Relaxed structures from a DFT study of gaseous PbBr; name: lead monobromide

They can include metastable forms and fragments. An ion may have rearranged or come apart. Learned potentials proposed many of the starting structures.

The neutral form of PbBr (1 Br and 1 Pb atoms, doublet), relaxed in ωB97X-D3(BJ):
2
pbc="F F F"
Pb 0.117 1.276 -0.135
Br -0.117 -1.276 0.135

The cation of PbBr (1 Br and 1 Pb atoms, charge +1, singlet), relaxed in ωB97X-D3(BJ):
2
pbc="F F F"
Pb 0.098 1.219 -0.134
Br -0.098 -1.219 0.134

The anion of PbBr (1 Br and 1 Pb atoms, charge -1, triplet), relaxed in ωB97X-D3(BJ):
2
pbc="F F F"
Pb 0.138 1.357 -0.149
Br -0.138 -1.357 0.149
